Relaxed structures from a DFT study of SiH3OC(CH3)(CHC(CH3)(O)) adsorbed on Ir(111)

They can include metastable forms and reference structures, such as a clean host or a free molecule. Learned potentials proposed many of the starting structures, and made any amorphous part.

A slab (C5H10Ir96O2Si), relaxed in rev-vdW-DF2 with the first 64 atoms held:
114
Lattice="10.9144 0 0 -5.4572 9.4522 0 0 0 32.5" pbc="T T F"
Ir 1.364 0.788 6
Ir 4.093 0.788 6
Ir 6.822 0.788 6
Ir 9.55 0.788 6
Ir 0 3.151 6
Ir 2.729 3.151 6
Ir 5.457 3.151 6
Ir 8.186 3.151 6
Ir -1.364 5.514 6
Ir 1.364 5.514 6
Ir 4.093 5.514 6
Ir 6.822 5.514 6
Ir -2.729 7.877 6
Ir 0 7.877 6
Ir 2.729 7.877 6
Ir 5.457 7.877 6
Ir 0 0 8.228
Ir 2.729 0 8.228
Ir 5.457 0 8.228
Ir 8.186 0 8.228
Ir -1.364 2.363 8.228
Ir 1.364 2.363 8.228
Ir 4.093 2.363 8.228
Ir 6.822 2.363 8.228
Ir -2.729 4.726 8.228
Ir 0 4.726 8.228
Ir 2.729 4.726 8.228
Ir 5.457 4.726 8.228
Ir -4.093 7.089 8.228
Ir -1.364 7.089 8.228
Ir 1.364 7.089 8.228
Ir 4.093 7.089 8.228
Ir 0 1.575 10.456
Ir 2.729 1.575 10.456
Ir 5.457 1.575 10.456
Ir 8.186 1.575 10.456
Ir -1.364 3.938 10.456
Ir 1.364 3.938 10.456
Ir 4.093 3.938 10.456
Ir 6.822 3.938 10.456
Ir -2.729 6.301 10.456
Ir 0 6.301 10.456
Ir 2.729 6.301 10.456
Ir 5.457 6.301 10.456
Ir -4.093 8.665 10.456
Ir -1.364 8.665 10.456
Ir 1.364 8.665 10.456
Ir 4.093 8.665 10.456
Ir 1.364 0.788 12.684
Ir 4.093 0.788 12.684
Ir 6.822 0.788 12.684
Ir 9.55 0.788 12.684
Ir 0 3.151 12.684
Ir 2.729 3.151 12.684
Ir 5.457 3.151 12.684
Ir 8.186 3.151 12.684
Ir -1.364 5.514 12.684
Ir 1.364 5.514 12.684
Ir 4.093 5.514 12.684
Ir 6.822 5.514 12.684
Ir -2.729 7.877 12.684
Ir 0 7.877 12.684
Ir 2.729 7.877 12.684
Ir 5.457 7.877 12.684
Ir -1.361 2.363 14.898
Ir 1.369 2.362 14.901
Ir 4.098 2.361 14.901
Ir 6.829 2.364 14.898
Ir -2.723 4.739 14.928
Ir 0.001 4.726 14.899
Ir 2.733 4.723 14.901
Ir 5.464 4.725 14.898
Ir -4.076 7.08 14.928
Ir -1.368 7.082 14.922
Ir 1.369 7.088 14.896
Ir 4.1 7.087 14.9
Ir -5.452 9.448 14.899
Ir -2.724 9.447 14.898
Ir 0.005 9.448 14.895
Ir 2.734 9.451 14.898
Ir 0.013 1.569 17.083
Ir 2.742 1.57 17.084
Ir 5.471 1.568 17.087
Ir 8.199 1.566 17.083
Ir -1.338 3.913 17.08
Ir 1.377 3.931 17.087
Ir 4.101 3.928 17.082
Ir 6.824 3.911 17.076
Ir 0.04 6.291 17.072
Ir 2.742 6.295 17.084
Ir 5.445 6.296 17.079
Ir -4.087 8.679 17.081
Ir -1.345 8.682 17.07
Ir 1.377 8.658 17.081
Ir 4.102 8.66 17.084
Ir -2.728 6.289 17.182
O -2.435 6.451 19.263
H 6.719 4.412 19.703
H 5.841 5.938 19.697
H -0.034 6.808 20.068
H -0.912 8.321 20.074
C 6.586 5.353 20.273
C -3.039 6.095 20.318
C -0.379 7.616 20.735
H 0.486 8.115 21.188
H 6.191 5.128 21.271
C -2.462 6.415 21.594
C -1.281 7.087 21.79
H -3.029 6.082 22.464
O -0.831 7.329 23.041
Si -1.536 6.9 24.508
H -1.664 5.419 24.598
H -2.876 7.536 24.635
H -0.591 7.424 25.521

A slab (C5H10Ir96O2Si), relaxed in rev-vdW-DF2 with the first 64 atoms held:
114
Lattice="10.9144 0 0 -5.4572 9.4522 0 0 0 32.5" pbc="T T F"
Ir 1.364 0.788 6
Ir 4.093 0.788 6
Ir 6.822 0.788 6
Ir 9.55 0.788 6
Ir 0 3.151 6
Ir 2.729 3.151 6
Ir 5.457 3.151 6
Ir 8.186 3.151 6
Ir -1.364 5.514 6
Ir 1.364 5.514 6
Ir 4.093 5.514 6
Ir 6.822 5.514 6
Ir -2.729 7.877 6
Ir 0 7.877 6
Ir 2.729 7.877 6
Ir 5.457 7.877 6
Ir 0 0 8.228
Ir 2.729 0 8.228
Ir 5.457 0 8.228
Ir 8.186 0 8.228
Ir -1.364 2.363 8.228
Ir 1.364 2.363 8.228
Ir 4.093 2.363 8.228
Ir 6.822 2.363 8.228
Ir -2.729 4.726 8.228
Ir 0 4.726 8.228
Ir 2.729 4.726 8.228
Ir 5.457 4.726 8.228
Ir -4.093 7.089 8.228
Ir -1.364 7.089 8.228
Ir 1.364 7.089 8.228
Ir 4.093 7.089 8.228
Ir 0 1.575 10.456
Ir 2.729 1.575 10.456
Ir 5.457 1.575 10.456
Ir 8.186 1.575 10.456
Ir -1.364 3.938 10.456
Ir 1.364 3.938 10.456
Ir 4.093 3.938 10.456
Ir 6.822 3.938 10.456
Ir -2.729 6.301 10.456
Ir 0 6.301 10.456
Ir 2.729 6.301 10.456
Ir 5.457 6.301 10.456
Ir -4.093 8.665 10.456
Ir -1.364 8.665 10.456
Ir 1.364 8.665 10.456
Ir 4.093 8.665 10.456
Ir 1.364 0.788 12.684
Ir 4.093 0.788 12.684
Ir 6.822 0.788 12.684
Ir 9.55 0.788 12.684
Ir 0 3.151 12.684
Ir 2.729 3.151 12.684
Ir 5.457 3.151 12.684
Ir 8.186 3.151 12.684
Ir -1.364 5.514 12.684
Ir 1.364 5.514 12.684
Ir 4.093 5.514 12.684
Ir 6.822 5.514 12.684
Ir -2.729 7.877 12.684
Ir 0 7.877 12.684
Ir 2.729 7.877 12.684
Ir 5.457 7.877 12.684
Ir -1.357 2.365 14.886
Ir 1.37 2.36 14.897
Ir 4.097 2.351 14.896
Ir 6.825 2.355 14.89
Ir -2.723 4.736 14.921
Ir 0.003 4.744 14.929
Ir 2.732 4.724 14.898
Ir 5.463 4.724 14.894
Ir -4.076 7.087 14.91
Ir -1.371 7.094 14.929
Ir 1.357 7.085 14.901
Ir 4.095 7.089 14.888
Ir -5.442 9.448 14.897
Ir -2.711 9.44 14.912
Ir -0.025 9.432 14.933
Ir 2.728 9.45 14.885
Ir 1.43 8.675 17.047
Ir 0.007 1.569 17.081
Ir 2.743 1.59 17.078
Ir 5.47 1.595 17.073
Ir 8.204 1.571 17.073
Ir -1.345 3.899 17.075
Ir 1.39 3.915 17.085
Ir 4.109 3.932 17.084
Ir 6.824 3.912 17.076
Ir -2.74 6.261 17.119
Ir 0.034 6.27 17.11
Ir 2.756 6.293 17.082
Ir 5.441 6.29 17.066
Ir -4.111 8.683 17.066
Ir 4.112 8.657 17.076
Ir -1.318 8.673 17.367
O -3.004 6.359 19.236
O -0.238 6.828 19.331
C -0.585 8.218 19.288
C -2.02 8.534 19.398
H 1.418 8.961 19.695
H 3.227 0.058 19.847
C -2.958 7.489 19.79
H 5.575 0.698 19.927
C 0.382 9.091 20.053
H 0.511 4.573 20.181
H 2.172 6.398 20.297
Si 0.744 6.011 20.454
H -4.524 8.58 20.717
C -3.853 7.739 20.965
H 0.342 8.839 21.129
H 6.461 6.848 21.181
H 0.244 6.401 21.808
H -3.271 8.036 21.851

A slab (C5H10Ir96O2Si), relaxed in rev-vdW-DF2 with the first 64 atoms held:
114
Lattice="10.9144 0 0 -5.4572 9.4522 0 0 0 32.5" pbc="T T F"
Ir 1.364 0.788 6
Ir 4.093 0.788 6
Ir 6.822 0.788 6
Ir 9.55 0.788 6
Ir 0 3.151 6
Ir 2.729 3.151 6
Ir 5.457 3.151 6
Ir 8.186 3.151 6
Ir -1.364 5.514 6
Ir 1.364 5.514 6
Ir 4.093 5.514 6
Ir 6.822 5.514 6
Ir -2.729 7.877 6
Ir 0 7.877 6
Ir 2.729 7.877 6
Ir 5.457 7.877 6
Ir 0 0 8.228
Ir 2.729 0 8.228
Ir 5.457 0 8.228
Ir 8.186 0 8.228
Ir -1.364 2.363 8.228
Ir 1.364 2.363 8.228
Ir 4.093 2.363 8.228
Ir 6.822 2.363 8.228
Ir -2.729 4.726 8.228
Ir 0 4.726 8.228
Ir 2.729 4.726 8.228
Ir 5.457 4.726 8.228
Ir -4.093 7.089 8.228
Ir -1.364 7.089 8.228
Ir 1.364 7.089 8.228
Ir 4.093 7.089 8.228
Ir 0 1.575 10.456
Ir 2.729 1.575 10.456
Ir 5.457 1.575 10.456
Ir 8.186 1.575 10.456
Ir -1.364 3.938 10.456
Ir 1.364 3.938 10.456
Ir 4.093 3.938 10.456
Ir 6.822 3.938 10.456
Ir -2.729 6.301 10.456
Ir 0 6.301 10.456
Ir 2.729 6.301 10.456
Ir 5.457 6.301 10.456
Ir -4.093 8.665 10.456
Ir -1.364 8.665 10.456
Ir 1.364 8.665 10.456
Ir 4.093 8.665 10.456
Ir 1.364 0.788 12.684
Ir 4.093 0.788 12.684
Ir 6.822 0.788 12.684
Ir 9.55 0.788 12.684
Ir 0 3.151 12.684
Ir 2.729 3.151 12.684
Ir 5.457 3.151 12.684
Ir 8.186 3.151 12.684
Ir -1.364 5.514 12.684
Ir 1.364 5.514 12.684
Ir 4.093 5.514 12.684
Ir 6.822 5.514 12.684
Ir -2.729 7.877 12.684
Ir 0 7.877 12.684
Ir 2.729 7.877 12.684
Ir 5.457 7.877 12.684
Ir -1.358 2.357 14.897
Ir 1.368 2.358 14.899
Ir 4.097 2.361 14.897
Ir 6.827 2.357 14.9
Ir -2.723 4.724 14.901
Ir 0.004 4.724 14.902
Ir 2.735 4.725 14.899
Ir 5.461 4.723 14.896
Ir -4.092 7.089 14.899
Ir -1.359 7.085 14.901
Ir 1.372 7.087 14.897
Ir 4.097 7.097 14.925
Ir 2.747 9.441 14.932
Ir 5.452 9.444 14.925
Ir -2.724 9.45 14.896
Ir 0.008 9.45 14.9
Ir 0.021 1.589 17.08
Ir 2.743 1.567 17.082
Ir 5.465 1.571 17.081
Ir 8.193 1.595 17.078
Ir -1.35 3.933 17.085
Ir 1.377 3.931 17.086
Ir 4.107 3.93 17.082
Ir 6.834 3.931 17.084
Ir -2.716 6.294 17.085
Ir 0.012 6.292 17.085
Ir 2.727 6.276 17.08
Ir 5.484 6.271 17.071
Ir 1.351 8.649 17.078
Ir -4.054 8.657 17.072
Ir -1.352 8.658 17.084
Ir 4.094 8.664 17.18
O 4.382 8.49 19.267
H 8.117 1.102 19.697
H 1.748 9.049 19.707
H 5.841 6.564 20.079
H -4.153 8.051 20.088
C 7.964 0.17 20.275
C 3.78 8.851 20.32
C 6.39 7.249 20.747
H -3.678 6.722 21.203
H 7.578 0.41 21.273
C 4.338 8.507 21.599
C 5.496 7.796 21.8
H 3.774 8.85 22.467
O 5.927 7.53 23.052
Si 5.22 7.964 24.516
H 3.86 7.366 24.622
H 5.136 9.446 24.622
H 6.139 7.4 25.533

A slab (C5H10Ir96O2Si), relaxed in rev-vdW-DF2 with the first 64 atoms held:
114
Lattice="10.9144 0 0 -5.4572 9.4522 0 0 0 32.5" pbc="T T F"
Ir 1.364 0.788 6
Ir 4.093 0.788 6
Ir 6.822 0.788 6
Ir 9.55 0.788 6
Ir 0 3.151 6
Ir 2.729 3.151 6
Ir 5.457 3.151 6
Ir 8.186 3.151 6
Ir -1.364 5.514 6
Ir 1.364 5.514 6
Ir 4.093 5.514 6
Ir 6.822 5.514 6
Ir -2.729 7.877 6
Ir 0 7.877 6
Ir 2.729 7.877 6
Ir 5.457 7.877 6
Ir 0 0 8.228
Ir 2.729 0 8.228
Ir 5.457 0 8.228
Ir 8.186 0 8.228
Ir -1.364 2.363 8.228
Ir 1.364 2.363 8.228
Ir 4.093 2.363 8.228
Ir 6.822 2.363 8.228
Ir -2.729 4.726 8.228
Ir 0 4.726 8.228
Ir 2.729 4.726 8.228
Ir 5.457 4.726 8.228
Ir -4.093 7.089 8.228
Ir -1.364 7.089 8.228
Ir 1.364 7.089 8.228
Ir 4.093 7.089 8.228
Ir 0 1.575 10.456
Ir 2.729 1.575 10.456
Ir 5.457 1.575 10.456
Ir 8.186 1.575 10.456
Ir -1.364 3.938 10.456
Ir 1.364 3.938 10.456
Ir 4.093 3.938 10.456
Ir 6.822 3.938 10.456
Ir -2.729 6.301 10.456
Ir 0 6.301 10.456
Ir 2.729 6.301 10.456
Ir 5.457 6.301 10.456
Ir -4.093 8.665 10.456
Ir -1.364 8.665 10.456
Ir 1.364 8.665 10.456
Ir 4.093 8.665 10.456
Ir 1.364 0.788 12.684
Ir 4.093 0.788 12.684
Ir 6.822 0.788 12.684
Ir 9.55 0.788 12.684
Ir 0 3.151 12.684
Ir 2.729 3.151 12.684
Ir 5.457 3.151 12.684
Ir 8.186 3.151 12.684
Ir -1.364 5.514 12.684
Ir 1.364 5.514 12.684
Ir 4.093 5.514 12.684
Ir 6.822 5.514 12.684
Ir -2.729 7.877 12.684
Ir 0 7.877 12.684
Ir 2.729 7.877 12.684
Ir 5.457 7.877 12.684
Ir 1.369 2.359 14.893
Ir 4.105 2.354 14.886
Ir 6.827 2.356 14.889
Ir 9.551 2.357 14.885
Ir -2.72 4.739 14.916
Ir 0 4.736 14.899
Ir 2.733 4.726 14.895
Ir 5.465 4.726 14.89
Ir -4.07 7.09 14.932
Ir -1.364 7.1 14.931
Ir 1.364 7.093 14.885
Ir 4.097 7.087 14.895
Ir -5.431 9.437 14.929
Ir -2.706 9.441 14.911
Ir -0.018 9.43 14.933
Ir 2.729 9.447 14.896
Ir 2.732 1.621 17.046
Ir 0.002 1.583 17.08
Ir 5.477 1.586 17.07
Ir 8.196 1.569 17.077
Ir -1.339 3.906 17.065
Ir 1.376 3.936 17.08
Ir 4.109 3.938 17.075
Ir 6.819 3.911 17.075
Ir -2.738 6.256 17.124
Ir 0.051 6.274 17.069
Ir 2.741 6.295 17.085
Ir 5.44 6.28 17.074
Ir -4.11 8.668 17.109
Ir 1.397 8.657 17.08
Ir 4.089 8.655 17.084
Ir -1.349 8.68 17.378
O -2.521 6.067 19.237
O -3.496 8.712 19.333
C -2.117 9.103 19.297
C -1.134 8.013 19.404
H 2.993 1.758 19.701
C -1.587 6.686 19.81
H 4.671 1.219 19.928
H -0.186 8.314 19.861
C 3.62 0.924 20.059
H 5.081 8.264 20.171
H 0.4 1.155 20.283
Si -4.697 9.173 20.447
H 0.08 5.786 20.753
C -0.959 6.055 21.014
H 3.426 0.767 21.137
H -1.503 5.145 21.292
H -4.119 8.932 21.805
H -0.914 6.757 21.859

A slab (C5H10Ir96O2Si), relaxed in rev-vdW-DF2 with the first 64 atoms held:
114
Lattice="10.9144 0 0 -5.4572 9.4522 0 0 0 32.5" pbc="T T F"
Ir 1.364 0.788 6
Ir 4.093 0.788 6
Ir 6.822 0.788 6
Ir 9.55 0.788 6
Ir 0 3.151 6
Ir 2.729 3.151 6
Ir 5.457 3.151 6
Ir 8.186 3.151 6
Ir -1.364 5.514 6
Ir 1.364 5.514 6
Ir 4.093 5.514 6
Ir 6.822 5.514 6
Ir -2.729 7.877 6
Ir 0 7.877 6
Ir 2.729 7.877 6
Ir 5.457 7.877 6
Ir 0 0 8.228
Ir 2.729 0 8.228
Ir 5.457 0 8.228
Ir 8.186 0 8.228
Ir -1.364 2.363 8.228
Ir 1.364 2.363 8.228
Ir 4.093 2.363 8.228
Ir 6.822 2.363 8.228
Ir -2.729 4.726 8.228
Ir 0 4.726 8.228
Ir 2.729 4.726 8.228
Ir 5.457 4.726 8.228
Ir -4.093 7.089 8.228
Ir -1.364 7.089 8.228
Ir 1.364 7.089 8.228
Ir 4.093 7.089 8.228
Ir 0 1.575 10.456
Ir 2.729 1.575 10.456
Ir 5.457 1.575 10.456
Ir 8.186 1.575 10.456
Ir -1.364 3.938 10.456
Ir 1.364 3.938 10.456
Ir 4.093 3.938 10.456
Ir 6.822 3.938 10.456
Ir -2.729 6.301 10.456
Ir 0 6.301 10.456
Ir 2.729 6.301 10.456
Ir 5.457 6.301 10.456
Ir -4.093 8.665 10.456
Ir -1.364 8.665 10.456
Ir 1.364 8.665 10.456
Ir 4.093 8.665 10.456
Ir 1.364 0.788 12.684
Ir 4.093 0.788 12.684
Ir 6.822 0.788 12.684
Ir 9.55 0.788 12.684
Ir 0 3.151 12.684
Ir 2.729 3.151 12.684
Ir 5.457 3.151 12.684
Ir 8.186 3.151 12.684
Ir -1.364 5.514 12.684
Ir 1.364 5.514 12.684
Ir 4.093 5.514 12.684
Ir 6.822 5.514 12.684
Ir -2.729 7.877 12.684
Ir 0 7.877 12.684
Ir 2.729 7.877 12.684
Ir 5.457 7.877 12.684
Ir 5.462 0.008 14.925
Ir 8.186 0 14.899
Ir -1.359 2.361 14.896
Ir 1.372 2.361 14.9
Ir 4.112 2.352 14.932
Ir 6.816 2.355 14.925
Ir -2.724 4.721 14.899
Ir 0.004 4.724 14.897
Ir 2.734 4.721 14.9
Ir 5.463 4.721 14.897
Ir -4.089 7.087 14.902
Ir -1.358 7.088 14.899
Ir 1.368 7.086 14.896
Ir 4.098 7.087 14.901
Ir -5.452 9.449 14.901
Ir -2.721 9.45 14.897
Ir 0.012 1.569 17.084
Ir 2.715 1.559 17.078
Ir 8.225 1.568 17.072
Ir -1.35 3.931 17.082
Ir 1.372 3.934 17.081
Ir 4.1 3.958 17.078
Ir 6.843 3.952 17.08
Ir -2.716 6.294 17.086
Ir 0.014 6.293 17.082
Ir 2.741 6.294 17.084
Ir 5.471 6.296 17.085
Ir -1.366 8.639 17.08
Ir 1.391 8.634 17.072
Ir -4.082 8.655 17.085
Ir 4.105 8.657 17.085
Ir 5.458 1.575 17.18
O 5.751 1.409 19.266
H 3.112 1.922 19.705
H 3.993 3.447 19.7
H 8.149 1.023 20.08
H 1.792 8.975 20.084
C 5.147 1.766 20.32
C 3.858 2.51 20.276
C 7.791 0.22 20.745
H 3.19 9.161 21.201
H 3.467 2.74 21.274
C 5.721 1.445 21.598
C 6.894 0.762 21.799
H 5.155 1.785 22.467
O 7.341 0.519 23.05
Si 6.644 0.97 24.515
H 5.295 0.354 24.649
H 6.538 2.453 24.594
H 7.583 0.439 25.531
